Relaxed point defects in YBi3O6 (R-3)

Each is one defect in a periodic cell, named by the atoms that it adds and removes. Nearby atoms may have rearranged, and its site needn't be the most stable one. Unless it was free, the lattice is the bulk crystal's, which may come from another functional.

Zn in place of one Bi atom (Bi17O36Y6Zn, charge +1), loosely relaxed in r2SCAN:
60
Lattice="5.1894 -8.9883 0 -5.1894 -8.9883 0 0 0 -11.1256" pbc="T T T"
Y -0.145 -17.674 -11.041
O -0.019 -10.36 -10.591
O -1.328 -13.42 -10.45
O 1.762 -12.856 -10.507
O -3.807 -7.377 -9.874
Bi 0.892 -8.512 -9.767
O 3.18 -8.617 -9.656
Bi -2.527 -5.596 -9.673
Bi 1.877 -4.147 -9.661
O 0.522 -1.165 -9.398
Y 0.089 -12.149 -9.2
O -1.278 -7.144 -8.896
Bi 3.728 -10.983 -8.785
Bi -2.795 -9.071 -8.843
O -0.966 -4.366 -8.809
O 1.817 -6.07 -8.7
Zn 3.42 -7.176 -8.371
O 1.291 -13.883 -8.16
O 1.237 -10.501 -8.117
O -1.819 -12.139 -8.023
Y -0.059 -5.922 -7.358
O -3.286 -8.815 -6.842
O -0.916 -16.135 -6.735
O 4.071 -10.599 -6.749
Bi 1.137 -14.385 -6.084
O 0.593 -7.668 -6.101
Bi -2.468 -11.807 -6.038
Bi 1.399 -10.088 -6.041
O -1.878 -5.926 -5.96
O 0.834 -4.409 -5.98
Y -0.036 -17.899 -5.641
O 1.6 -12.325 -5.422
O -0.652 -10.541 -5.409
Bi 2.515 -6.468 -5.185
O -1.339 -13.372 -5.075
Bi -1.655 -7.991 -5.136
Bi -0.884 -3.464 -4.992
O 3.345 -8.378 -4.408
O -3.857 -7.595 -4.379
O 0.314 -1.727 -4.223
Y 0.007 -12.089 -3.753
O -1.376 -7.405 -2.978
O 1.918 -6.435 -3.024
O -0.684 -4.114 -2.846
O 0.952 -10.431 -2.591
O 1.071 -13.597 -2.531
Bi 2.682 -8.516 -2.321
Bi -3.528 -7.086 -2.328
O -1.615 -11.729 -2.201
Bi 0.789 -2.14 -2.148
Y 0.054 -6.048 -1.837
Bi -0.759 -9.775 -1.457
O -0.882 -16.229 -1.388
Bi -1.664 -13.955 -1.429
Bi 2.602 -12.559 -1.429
O -3.642 -9.147 -1.449
O 4.174 -10.303 -1.239
O 0.749 -7.923 -0.701
O -1.807 -5.572 -0.569
O 1.498 -4.807 -0.629

Zn in place of one Bi atom (Bi17O36Y6Zn, atomic moments summing to 0.9 μB), loosely relaxed in r2SCAN:
60
Lattice="5.1894 -8.9883 0 -5.1894 -8.9883 0 0 0 -11.1256" pbc="T T T"
Y -0.136 -17.72 -11.02
O -0.21 -10.277 -10.567
O -1.301 -13.427 -10.473
O 1.838 -12.664 -10.504
Bi 0.843 -8.482 -9.752
O -3.835 -7.542 -9.807
Bi -2.513 -5.58 -9.67
Bi 1.873 -4.16 -9.663
O 3.257 -8.647 -9.643
O 0.555 -1.339 -9.46
Y 0.075 -12.095 -9.231
O -1.107 -7.309 -8.91
Bi 3.784 -11.043 -8.799
Bi -2.762 -9.148 -8.839
O -0.817 -4.342 -8.798
O 1.849 -6.1 -8.703
Zn 3.462 -7.219 -8.382
O 1.224 -13.713 -8.112
O 1.072 -10.405 -8.098
O -1.829 -12.129 -8.03
Y -0.038 -5.952 -7.378
O 4.12 -10.618 -6.759
O -3.281 -8.883 -6.827
O -0.902 -16.148 -6.73
Bi 1.075 -14.301 -6.097
O 0.683 -7.647 -6.067
Bi -2.453 -11.803 -6.043
Bi 1.373 -10.056 -6.044
O -1.89 -5.928 -6.028
O 0.89 -4.453 -5.972
Y 5.151 -8.924 -5.641
O -0.659 -10.495 -5.366
O 1.612 -12.295 -5.347
Bi -1.708 -7.962 -5.154
Bi 2.515 -6.492 -5.169
O -1.265 -13.341 -5.117
Bi -0.848 -3.48 -5.026
O 3.351 -8.412 -4.379
O -3.848 -7.632 -4.372
O 0.349 -1.749 -4.249
Y -0.007 -12.051 -3.725
O -1.407 -7.367 -3.002
O 1.9 -6.462 -3.024
O -0.609 -4.102 -2.905
O 0.939 -10.428 -2.522
O 0.933 -13.584 -2.431
Bi 2.673 -8.52 -2.293
Bi -3.541 -7.091 -2.313
O -1.657 -11.719 -2.212
Bi 0.787 -2.177 -2.166
Y 0.036 -6.023 -1.854
Bi -0.814 -9.724 -1.467
O -3.637 -9.15 -1.472
O -0.881 -16.245 -1.364
Bi -1.653 -13.955 -1.434
Bi 2.557 -12.532 -1.434
O 4.168 -10.322 -1.273
O 0.666 -7.906 -0.716
O -1.848 -5.516 -0.667
O 1.485 -4.807 -0.631

Ca in place of one Bi atom (Bi17CaO36Y6, charge -1), loosely relaxed in r2SCAN:
60
Lattice="5.1894 -8.9883 0 -5.1894 -8.9883 0 0 0 -11.1256" pbc="T T T"
Y -0.025 -17.92 -11.109
O 1.835 -12.477 -10.479
O -0.462 -10.185 -10.473
O -1.29 -13.58 -10.398
O 3.376 -8.798 -9.747
Bi 0.875 -8.348 -9.695
O -4.08 -7.617 -9.698
Bi -2.46 -5.612 -9.693
Bi 1.592 -4.119 -9.697
O 0.621 -1.531 -9.617
Y -0.01 -12.036 -9.248
O -0.64 -4.44 -8.95
Bi 3.598 -10.847 -8.871
Bi -2.81 -9.309 -8.867
O -1.051 -7.373 -8.866
O 1.804 -6.18 -8.876
Ca -0.954 -15.592 -8.826
O 0.567 -13.86 -8.1
O -1.889 -11.666 -8.06
O 1.294 -10.602 -8.091
Y 0.032 -5.979 -7.422
O 3.874 -10.334 -6.81
O -3.324 -9.329 -6.798
O -0.656 -16.015 -6.601
Bi 0.729 -14.378 -6.063
Bi -2.425 -11.566 -6.023
Bi 1.592 -10.083 -6.018
O 1.054 -4.532 -6.012
O 0.726 -7.54 -5.932
O -1.667 -5.8 -5.921
Y -0.018 -17.934 -5.599
O -1.039 -13.293 -5.233
O -0.642 -10.403 -5.213
O 1.802 -12.081 -5.097
Bi -1.591 -7.863 -5.123
Bi 2.461 -6.447 -5.1
Bi -0.854 -3.667 -5.127
O 3.29 -8.52 -4.374
O -3.821 -7.622 -4.376
O 0.432 -1.787 -4.352
Y 0.038 -11.979 -3.721
O -0.523 -4.174 -3.064
O -1.314 -7.383 -3.043
O 1.897 -6.467 -2.987
Bi 2.748 -8.54 -2.29
Bi -3.565 -7.127 -2.305
Bi 0.804 -2.285 -2.309
O 0.706 -13.578 -2.236
O -1.641 -11.774 -2.153
O 1.04 -10.596 -2.22
Y 0.01 -6 -1.834
O -0.694 -16.368 -1.504
O 4.18 -10.38 -1.462
O -3.508 -9.196 -1.508
Bi -1.582 -13.89 -1.388
Bi 2.428 -12.465 -1.396
Bi -0.805 -9.704 -1.397
O -1.894 -5.587 -0.66
O 1.355 -4.618 -0.655
O 0.602 -7.844 -0.638

Ca in place of one Bi atom (Bi17CaO36Y6, charge +1), loosely relaxed in r2SCAN:
60
Lattice="5.1894 -8.9883 0 -5.1894 -8.9883 0 0 0 -11.1256" pbc="T T T"
O -1.242 -13.537 -10.476
O 1.905 -12.32 -10.4
O -0.465 -10.171 -10.429
O 3.208 -8.901 -9.811
Bi 1.574 -4.092 -9.793
Bi 0.992 -8.364 -9.715
O -4.172 -7.619 -9.674
Bi -2.497 -5.619 -9.669
O 0.488 -1.472 -9.485
Y -0.029 -12.002 -9.223
O 1.786 -6.163 -9.045
Ca -0.986 -15.522 -8.886
Bi 3.583 -10.932 -8.889
O -0.648 -4.449 -8.928
Bi -2.861 -9.186 -8.837
O -1.213 -7.332 -8.814
O 0.571 -13.863 -8.123
O -1.987 -11.911 -8.088
O 1.184 -10.5 -7.923
Y 0.054 -6.023 -7.497
O 3.71 -10.159 -6.814
O -3.366 -9.148 -6.776
O -0.671 -15.935 -6.543
O 1.176 -7.745 -6.401
O 1.27 -4.552 -6.157
Bi 0.736 -14.358 -6.108
Bi -2.519 -11.86 -6.091
Bi 1.715 -9.885 -5.991
O -1.508 -5.932 -5.852
Y -0.01 -17.934 -5.579
O -0.901 -13.135 -5.28
Bi 2.522 -6.534 -5.169
Bi -1.757 -7.921 -5.062
Bi -0.923 -3.607 -5.114
O 2.081 -11.768 -4.954
O -0.122 -10.046 -5.027
O 2.989 -8.723 -4.602
O 0.299 -1.833 -4.401
O -3.863 -7.605 -4.337
Y 0.15 -11.864 -3.677
O 1.667 -6.707 -3.125
O -0.581 -4.171 -3.096
O -1.467 -7.363 -2.961
Bi 0.809 -2.363 -2.299
O 0.648 -13.542 -2.239
O -1.599 -11.663 -2.249
Bi 2.504 -8.514 -2.193
Bi -3.534 -7.087 -2.208
O 1.06 -10.57 -2.051
Y -0.034 -5.985 -1.835
O -3.587 -9.18 -1.471
Bi -1.479 -13.913 -1.436
O -0.966 -16.301 -1.305
Bi 2.472 -12.365 -1.321
Bi -0.883 -9.748 -1.339
O 4.228 -10.642 -1.246
O 1.281 -4.495 -0.79
O 0.842 -7.848 -0.704
O -1.937 -5.659 -0.647
Y 5.074 -8.963 -0.002

Ca in place of one Bi atom (Bi17CaO36Y6, atomic moments summing to 0.9 μB), loosely relaxed in r2SCAN:
60
Lattice="5.1894 -8.9883 0 -5.1894 -8.9883 0 0 0 -11.1256" pbc="T T T"
Y 5.154 -8.957 -11.103
O -1.144 -13.636 -10.468
O -0.714 -10.241 -10.461
O 1.903 -12.261 -10.416
Bi 1.462 -4.023 -9.77
O 3.366 -8.789 -9.676
Bi 0.982 -8.229 -9.721
O -4.031 -7.603 -9.718
Bi -2.491 -5.744 -9.693
O 0.637 -1.502 -9.525
Y -0.028 -12.011 -9.257
O 1.767 -6.196 -9.07
Ca -1.022 -15.519 -8.953
O -1.028 -7.284 -8.963
O -0.575 -4.398 -8.989
Bi 3.529 -10.87 -8.879
Bi -2.791 -9.313 -8.826
O 0.525 -13.866 -8.12
O -1.931 -11.736 -8.05
O 1.315 -10.589 -8.029
Y 0.056 -5.929 -7.451
O 3.807 -10.353 -6.771
O -3.339 -9.127 -6.757
O -0.705 -15.973 -6.584
O 1.059 -7.622 -6.294
O 1.312 -4.479 -6.263
Bi 0.728 -14.426 -6.134
O -1.704 -5.996 -6.084
Bi -2.467 -11.82 -6.045
Bi 1.637 -9.902 -5.991
Y 5.145 -8.965 -5.591
O -0.912 -13.206 -5.254
Bi -1.801 -7.938 -5.168
O -0.331 -10.284 -5.141
Bi 2.542 -6.522 -5.146
Bi -0.999 -3.491 -5.098
O 2.124 -11.787 -4.733
O 3.127 -8.571 -4.51
O -3.857 -7.641 -4.38
O 0.213 -1.822 -4.363
Y 0.137 -11.916 -3.682
O 1.681 -6.658 -3.082
O -0.557 -4.137 -3.08
O -1.467 -7.276 -3.047
Bi 0.77 -2.444 -2.257
O 0.607 -13.575 -2.175
O -1.604 -11.703 -2.197
Bi 2.533 -8.466 -2.2
Bi -3.481 -7.093 -2.232
O 1.06 -10.633 -2.014
Y -0.06 -5.981 -1.833
Bi -1.435 -13.947 -1.399
Bi -0.96 -9.784 -1.359
O -3.484 -9.164 -1.417
O -0.947 -16.333 -1.287
Bi 2.438 -12.29 -1.319
O 4.239 -10.633 -1.187
O 0.854 -7.761 -0.681
O 1.107 -4.376 -0.744
O -1.989 -5.818 -0.644

Hg in place of one Bi atom (Bi17HgO36Y6, charge -1), loosely relaxed in r2SCAN:
60
Lattice="5.1894 -8.9883 0 -5.1894 -8.9883 0 0 0 -11.1256" pbc="T T T"
Y 5.057 -8.884 -11.022
O -1.45 -13.119 -10.527
O 1.794 -12.575 -10.47
O -0.231 -10.18 -10.488
O 3.105 -9.038 -9.969
O -3.963 -7.706 -9.775
Bi 0.95 -8.533 -9.686
Bi 1.649 -3.937 -9.727
O 0.443 -1.598 -9.664
Bi -2.615 -5.601 -9.625
Y 0.012 -12.031 -9.204
Bi 3.614 -11.047 -8.873
Bi -2.702 -9.192 -8.856
O 1.774 -6.041 -8.896
O -0.795 -4.452 -8.783
O -1.27 -7.488 -8.516
O -1.911 -11.904 -8.063
O 1.143 -10.413 -8.081
Hg 3.579 -6.619 -8.147
O 1.02 -13.64 -8.018
Y -0.059 -6.023 -7.401
O -0.194 -16.114 -6.824
O 3.85 -10.325 -6.84
O -3.25 -9.405 -6.798
Bi 0.974 -14.27 -6.012
Bi -2.399 -11.622 -6.033
Bi 1.602 -10.056 -6.016
O 0.733 -7.567 -5.893
O 1.054 -4.675 -5.886
O -1.671 -5.791 -5.807
Y -5.146 -9.018 -5.607
O -0.981 -13.32 -5.295
O -0.665 -10.403 -5.275
O 1.795 -12.138 -5.164
Bi -1.554 -7.948 -5.087
Bi 2.396 -6.357 -5.06
Bi -0.86 -3.7 -5.09
O 3.348 -8.562 -4.4
O -3.809 -7.694 -4.351
O 0.514 -1.834 -4.351
Y 0.013 -11.967 -3.739
O -1.19 -7.599 -2.994
O 1.853 -6.273 -3.045
O -0.713 -4.202 -3.036
O -1.795 -11.867 -2.394
O 0.959 -10.404 -2.431
O 0.72 -13.546 -2.283
Bi 2.8 -8.652 -2.338
Bi -3.686 -7.167 -2.282
Bi 0.826 -2.22 -2.278
Y -0.026 -6.007 -1.84
O -0.633 -16.386 -1.564
O 4.12 -10.287 -1.567
O -3.595 -9.232 -1.487
Bi -1.705 -13.83 -1.431
Bi 2.466 -12.578 -1.397
Bi -0.766 -9.557 -1.419
O -1.92 -5.531 -0.701
O 1.326 -4.605 -0.68
O 0.513 -7.874 -0.646

Hg in place of one Bi atom (Bi17HgO36Y6, charge +1), loosely relaxed in r2SCAN:
60
Lattice="5.1894 -8.9883 0 -5.1894 -8.9883 0 0 0 -11.1256" pbc="T T T"
Y -0.084 -17.715 -11.123
O 1.7 -12.747 -10.494
O -0.158 -10.237 -10.46
O 0.976 -15.979 -10.241
O -1.458 -13.584 -10.095
O 3.13 -8.866 -10.037
Bi 1.053 -8.494 -9.657
Bi -2.724 -5.581 -9.646
Bi 1.658 -4.172 -9.637
O 0.583 -1.178 -9.54
Y 0.039 -12.022 -9.177
Bi 3.619 -10.985 -8.907
Hg -1.005 -15.367 -8.784
Bi -2.681 -9.462 -8.832
O 1.6 -6.112 -8.795
O -1.714 -7.141 -8.651
O -1.098 -4.396 -8.746
O 1.47 -10.613 -8.178
O 1.085 -13.872 -8.13
O -1.886 -11.43 -8.128
Y -0.191 -6.018 -7.381
O 3.883 -10.366 -6.863
O -0.456 -16.054 -6.809
O -3.28 -9.425 -6.793
O 0.431 -7.716 -6.058
Bi 0.899 -14.509 -5.964
Bi 1.801 -10.049 -6.014
Bi -2.595 -11.424 -5.945
O 1.012 -4.702 -5.91
O -1.791 -5.695 -5.746
Y 0.012 -17.937 -5.624
O -1.131 -13.455 -5.092
O 1.855 -12.06 -5.059
O -0.837 -10.396 -5.084
Bi 2.488 -6.046 -5.1
Bi -1.374 -8.129 -5.004
Bi -1.123 -3.806 -4.986
O 3.294 -9.076 -4.452
O 0.965 -16.268 -4.437
O -4.118 -10.501 -4.335
Y 0.007 -11.999 -3.717
O -0.669 -7.762 -3.031
O 2.009 -5.793 -3.014
O -1.055 -4.459 -2.975
O 0.902 -13.64 -2.416
O 1.054 -10.502 -2.372
Bi 2.763 -8.842 -2.413
Bi -3.801 -6.941 -2.372
O -1.758 -11.897 -2.281
Bi 1.07 -2.076 -2.294
O -0.631 -16.324 -1.767
Y 0.041 -6.043 -1.798
O 4.173 -10.236 -1.568
Bi -1.756 -13.949 -1.454
Bi 2.57 -12.611 -1.414
Bi -0.669 -9.546 -1.384
O -3.53 -9.205 -1.442
O 0.62 -7.894 -0.577
O 1.403 -4.704 -0.571
O -1.82 -5.543 -0.507

Hg in place of one Bi atom (Bi17HgO36Y6, atomic moments summing to 0.9 μB), loosely relaxed in r2SCAN:
60
Lattice="5.1894 -8.9883 0 -5.1894 -8.9883 0 0 0 -11.1256" pbc="T T T"
Y 5.041 -8.828 -11.044
O -1.459 -13.137 -10.51
O 1.768 -12.665 -10.468
O -0.188 -10.217 -10.48
O 3.089 -8.993 -9.964
O -3.927 -7.584 -9.831
Bi 0.951 -8.542 -9.695
Bi 1.677 -3.946 -9.744
Bi -2.603 -5.628 -9.613
O 0.483 -1.419 -9.558
Y 0.018 -12.052 -9.189
Bi 3.603 -10.986 -8.857
Bi -2.769 -9.199 -8.859
O 1.771 -6.002 -8.89
O -0.869 -4.463 -8.814
O -1.376 -7.333 -8.635
O -1.912 -11.889 -8.071
O 1.217 -10.454 -8.097
Hg 3.573 -6.592 -8.134
O 1.088 -13.71 -8.044
Y -0.068 -5.991 -7.387
O -0.193 -16.121 -6.835
O 3.851 -10.32 -6.834
O -3.242 -9.355 -6.796
Bi 1.003 -14.307 -6.01
Bi -2.394 -11.648 -6.029
Bi 1.599 -10.06 -6.01
O 0.722 -7.572 -5.947
O 1.041 -4.668 -5.889
O -1.693 -5.805 -5.81
Y -5.149 -9.019 -5.599
O -0.994 -13.324 -5.32
O -0.659 -10.418 -5.285
O 1.806 -12.15 -5.171
Bi -1.559 -7.966 -5.074
Bi 2.389 -6.36 -5.069
Bi -0.888 -3.697 -5.055
O 3.325 -8.566 -4.422
O -3.807 -7.679 -4.355
O 0.479 -1.829 -4.318
Y 0.02 -11.991 -3.748
O -1.182 -7.632 -2.973
O 1.852 -6.274 -3.046
O -0.77 -4.239 -3.005
O -1.787 -11.879 -2.395
O 0.973 -10.442 -2.424
Bi 2.791 -8.659 -2.353
O 0.781 -13.572 -2.323
Bi -3.677 -7.156 -2.287
Bi 0.829 -2.203 -2.252
Y -0.019 -6.033 -1.831
O -0.637 -16.377 -1.602
O 4.117 -10.281 -1.517
O -3.606 -9.232 -1.474
Bi -1.712 -13.845 -1.438
Bi 2.481 -12.59 -1.392
Bi -0.751 -9.592 -1.416
O 1.349 -4.647 -0.678
O 0.551 -7.909 -0.645
O -1.898 -5.555 -0.621

Mg in place of one Bi atom (Bi17MgO36Y6, charge -1), loosely relaxed in r2SCAN:
60
Lattice="5.1894 -8.9883 0 -5.1894 -8.9883 0 0 0 -11.1256" pbc="T T T"
Y -0.036 -17.873 -11.077
O -1.36 -13.557 -10.512
O 1.921 -12.175 -10.453
O -0.98 -10.457 -10.446
O -4.284 -10.489 -9.761
Bi -2.528 -5.837 -9.754
Bi 1.754 -4.007 -9.78
O 3.537 -8.16 -9.726
Bi 1.338 -7.978 -9.722
O -4.009 -7.57 -9.708
Y 0.004 -12.133 -9.283
O -0.94 -7.159 -9.105
O 1.682 -6.043 -8.87
Bi 3.548 -11.151 -8.799
Bi -2.632 -9.46 -8.842
Mg -0.501 -15.829 -8.75
O -0.884 -4.135 -8.629
O 0.382 -14.073 -8.26
O -1.858 -11.661 -8.048
O 1.502 -11.169 -7.907
Y -0.129 -5.857 -7.429
O -0.453 -16.183 -6.8
O 3.941 -10.617 -6.694
O -3.289 -9.536 -6.706
O -2.017 -6.138 -6.291
Bi 0.743 -14.51 -6.192
Bi -2.4 -11.626 -5.987
Bi 1.66 -10.1 -5.993
O 0.581 -7.463 -5.985
O 1.052 -4.552 -5.951
Y -0.013 -0.035 -5.6
O -0.53 -10.514 -5.28
O -1.006 -13.39 -5.151
Bi -1.656 -7.956 -5.185
Bi 2.359 -6.411 -5.228
Bi -0.87 -3.519 -5.052
O 2.029 -11.792 -4.693
O 3.228 -8.532 -4.503
O -3.87 -7.623 -4.444
O 0.33 -1.871 -4.309
Y 0.059 -12.004 -3.712
O -1.386 -7.215 -3.125
O 1.801 -6.475 -3.134
O -0.509 -4.08 -2.959
Bi 2.662 -8.444 -2.361
Bi -3.505 -7.052 -2.354
O -1.721 -11.677 -2.256
Bi 0.753 -2.384 -2.166
O 0.541 -13.551 -2.09
O 0.965 -10.654 -2.032
Y -0.027 -5.96 -1.807
O -0.806 -16.33 -1.552
Bi -1.524 -13.978 -1.484
O -3.473 -9.065 -1.468
Bi 2.406 -12.235 -1.367
Bi -1.021 -9.835 -1.313
O 4.116 -10.472 -1.24
O -1.963 -5.784 -0.694
O 1.15 -4.351 -0.686
O 1.079 -7.545 -0.626

Mg in place of one Bi atom (Bi17MgO36Y6, charge +1), loosely relaxed in r2SCAN:
60
Lattice="5.1894 -8.9883 0 -5.1894 -8.9883 0 0 0 -11.1256" pbc="T T T"
Y -0.015 -17.745 -11.119
O 1.68 -12.778 -10.524
O -1.02 -10.78 -10.52
O 1.006 -16.018 -10.221
O -1.367 -13.915 -10.026
Bi 1.383 -8.082 -9.805
O 3.5 -8.128 -9.745
Bi -2.683 -5.625 -9.743
Bi 1.854 -4.209 -9.692
O -4.422 -10.227 -9.588
Y -0.011 -12.181 -9.181
Mg -0.543 -15.54 -8.933
O 1.395 -6.148 -8.882
Bi 3.605 -11.101 -8.783
O -1.522 -7.081 -8.85
Bi -2.576 -9.601 -8.737
O -1.268 -4.257 -8.637
O 0.965 -14.113 -8.26
O 1.49 -10.929 -8.08
O -1.918 -11.704 -7.97
Y -0.255 -5.864 -7.339
O -0.359 -16.089 -6.957
O 4.031 -10.617 -6.778
O -3.243 -9.472 -6.684
Bi 0.929 -14.618 -6.068
Bi 1.595 -9.962 -6.051
O 1.125 -4.513 -6.114
O -2.037 -6.101 -6.028
Bi -2.478 -11.682 -5.883
O 0.468 -7.42 -5.856
Y 5.163 -8.952 -5.696
O -0.442 -10.537 -5.354
Bi 2.451 -6.239 -5.194
O -1.15 -13.42 -5.141
Bi -1.569 -8.012 -5.095
Bi -0.982 -3.45 -4.994
O 2.118 -11.64 -4.748
O 3.243 -8.486 -4.559
O -3.995 -7.457 -4.463
O 0.295 -1.781 -4.289
Y 0.108 -12.059 -3.767
O -1.379 -7.212 -3.056
O 2.038 -6.019 -3.059
O -0.705 -4.067 -2.906
O 1.038 -13.687 -2.554
O -1.73 -11.732 -2.42
Bi 2.713 -8.691 -2.415
Bi -3.532 -7.017 -2.392
Bi 0.777 -2.209 -2.225
O 0.942 -10.792 -2.039
Y 0.034 -5.965 -1.83
O -0.94 -16.326 -1.618
O -3.58 -9.213 -1.602
Bi -1.676 -14.138 -1.515
Bi 2.479 -12.465 -1.447
O 4.099 -10.208 -1.433
Bi -0.98 -9.988 -1.335
O 1.048 -7.688 -0.711
O 1.528 -4.676 -0.647
O -1.787 -5.563 -0.539

Mg in place of one Bi atom (Bi17MgO36Y6, atomic moments summing to 0.9 μB), loosely relaxed in r2SCAN:
60
Lattice="5.1894 -8.9883 0 -5.1894 -8.9883 0 0 0 -11.1256" pbc="T T T"
Y -5.159 -8.939 -11.096
O -1.571 -13.012 -10.59
O 1.733 -12.63 -10.445
O -0.415 -10.102 -10.305
Bi 1.54 -4.013 -9.767
O 0.868 -1.662 -9.793
Bi 0.924 -8.19 -9.676
O -3.966 -7.614 -9.688
Bi -2.542 -5.61 -9.703
O 3.744 -8.664 -9.414
Y -0.045 -12.075 -9.216
O 1.673 -6.104 -9.047
O -0.687 -4.316 -8.899
Bi 3.595 -10.846 -8.806
Bi -2.648 -9.402 -8.816
O -0.899 -7.445 -8.781
Mg -0.431 -16.049 -8.638
O 0.443 -14.128 -8.324
O -1.999 -11.712 -8.07
O 1.431 -10.851 -7.993
Y 0.024 -5.87 -7.39
O 4.05 -10.543 -6.768
O -3.266 -9.349 -6.767
O -0.493 -16.144 -6.703
Bi 0.738 -14.467 -6.211
O -1.772 -5.889 -6.051
Bi -2.45 -11.708 -5.991
Bi 1.59 -9.996 -5.982
O 1.257 -4.552 -6.036
O 0.716 -7.455 -5.892
Y -5.164 -9.012 -5.578
O -0.93 -13.279 -5.348
O -0.477 -10.405 -5.307
Bi -1.609 -7.896 -5.166
Bi 2.44 -6.378 -5.093
Bi -0.991 -3.542 -5.074
O 2.041 -11.827 -4.791
O -3.84 -7.565 -4.451
O 3.344 -8.568 -4.343
O 0.392 -1.873 -4.334
Y 0.027 -11.937 -3.729
O -1.362 -7.41 -3.041
O 1.846 -6.297 -3.027
O -0.715 -4.096 -2.997
O -1.888 -11.931 -2.52
Bi -3.6 -7.117 -2.355
Bi 2.8 -8.595 -2.285
Bi 0.781 -2.306 -2.266
O 0.609 -13.545 -2.239
O 0.904 -10.608 -2.085
Y -0.081 -5.962 -1.889
O -3.542 -9.179 -1.573
O -0.715 -16.415 -1.488
Bi -1.709 -13.837 -1.479
Bi 2.349 -12.485 -1.378
O 4.082 -10.302 -1.42
Bi -0.81 -9.612 -1.237
O -2.01 -5.61 -0.686
O 1.203 -4.523 -0.689
O 0.392 -7.797 -0.602

K in place of one Y atom (Bi18KO36Y5, charge -2), loosely relaxed in r2SCAN:
60
Lattice="5.1894 -8.9883 0 -5.1894 -8.9883 0 0 0 -11.1256" pbc="T T T"
O -1.396 -13.226 -10.481
O 1.787 -12.574 -10.472
O -0.363 -10.155 -10.478
Bi 0.803 -8.471 -9.659
Bi -2.529 -5.445 -9.657
Bi 1.748 -4.069 -9.656
Y 0.004 -11.989 -9.231
O 3.427 -8.701 -9.185
O -4.027 -7.594 -9.24
O 0.638 -1.676 -9.209
Bi -0.858 -15.788 -8.77
Bi 3.736 -10.846 -8.755
Bi -2.846 -9.327 -8.756
O -0.93 -7.564 -8.676
O 1.839 -6.027 -8.678
O -0.855 -4.394 -8.692
O 0.857 -13.727 -8.057
O -1.922 -11.865 -8.05
O 1.088 -10.381 -8.064
Y 0.008 -5.995 -7.407
O -0.554 -16.105 -6.709
O 3.869 -10.447 -6.689
O -3.274 -9.411 -6.695
Bi 0.93 -14.273 -6.004
Bi -2.439 -11.656 -6.005
Bi 1.515 -10.042 -6.007
O 0.669 -7.569 -5.855
O -1.712 -5.795 -5.878
O 1.041 -4.622 -5.875
Y 0.001 -0.002 -5.563
O -1.037 -13.357 -5.253
O -0.666 -10.408 -5.268
O 1.713 -12.184 -5.249
Bi -1.512 -7.938 -5.119
Bi 2.439 -6.326 -5.118
Bi -0.928 -3.711 -5.121
O 3.275 -8.569 -4.431
O -3.868 -7.534 -4.437
O 0.554 -1.875 -4.416
Y -0.007 -11.984 -3.717
O -1.087 -7.6 -3.062
O 1.923 -6.117 -3.073
O -0.856 -4.252 -3.067
O -1.841 -11.957 -2.451
O 0.858 -13.586 -2.434
O 0.934 -10.419 -2.446
Bi 2.848 -8.652 -2.368
Bi -3.733 -7.135 -2.371
Bi 0.861 -2.192 -2.356
O -0.636 -16.306 -1.917
O 4.029 -10.386 -1.885
O -3.424 -9.28 -1.94
Y -0.005 -5.991 -1.896
Bi -1.746 -13.912 -1.47
Bi 2.53 -12.535 -1.467
Bi -0.801 -9.512 -1.464
O -1.786 -5.407 -0.651
O 0.362 -7.825 -0.647
O 1.396 -4.754 -0.645
K 0.002 -0.001 0

K in place of one Y atom (Bi18KO36Y5), loosely relaxed in r2SCAN:
60
Lattice="5.1894 -8.9883 0 -5.1894 -8.9883 0 0 0 -11.1256" pbc="T T T"
O -1.559 -12.815 -10.47
O -0.078 -10.099 -10.475
O 1.898 -12.548 -10.212
O 3.058 -8.909 -9.774
Bi 0.956 -8.467 -9.602
Bi -2.514 -5.489 -9.642
Bi 1.643 -3.966 -9.554
O 0.704 -1.913 -9.49
Y -0.02 -11.926 -9.17
O -4.186 -7.758 -9.112
Bi 3.626 -10.94 -8.896
Bi -0.848 -15.714 -8.82
Bi -2.783 -9.419 -8.801
O 1.691 -6.628 -8.839
O -0.841 -7.814 -8.634
O -0.897 -4.519 -8.625
O 0.363 -13.92 -8.193
O 1.204 -10.19 -8.134
O -1.939 -11.582 -8.04
Y 0.057 -6.102 -7.351
O 3.798 -10.307 -6.866
O -0.704 -16.102 -6.753
O -3.302 -9.517 -6.752
O 1.368 -4.767 -6.15
Bi 0.817 -14.499 -6.045
Bi -2.52 -11.511 -5.96
Bi 1.646 -9.926 -5.953
O 0.669 -7.711 -5.804
O -1.552 -5.867 -5.733
Y 5.148 -9.022 -5.612
O -0.664 -10.409 -5.192
O -0.9 -13.559 -5.083
O 1.861 -12.251 -5.126
Bi -1.316 -8.052 -4.96
Bi 2.554 -6.142 -4.979
Bi -1.187 -3.81 -5.044
O -4.184 -7.304 -4.55
O 3.229 -8.865 -4.458
O 0.714 -1.845 -4.531
Y 0.053 -11.998 -3.7
O -0.646 -7.683 -2.977
O 1.854 -5.55 -3.036
O -1.184 -4.363 -2.998
Bi -3.862 -6.994 -2.485
Bi 0.987 -2.107 -2.462
O -1.787 -11.845 -2.427
O 0.979 -10.404 -2.407
Bi 2.849 -8.758 -2.388
O 0.807 -13.522 -2.239
O -3.368 -9.168 -2.155
O -0.685 -16.261 -1.983
O 4.069 -10.415 -1.939
Y 0.022 -5.89 -1.778
Bi -1.823 -13.737 -1.396
Bi 2.539 -12.494 -1.39
Bi -0.692 -9.444 -1.428
O 0.536 -7.761 -0.467
O -1.797 -5.399 -0.547
O 1.283 -4.464 -0.519
K -5.105 -8.98 -0.084
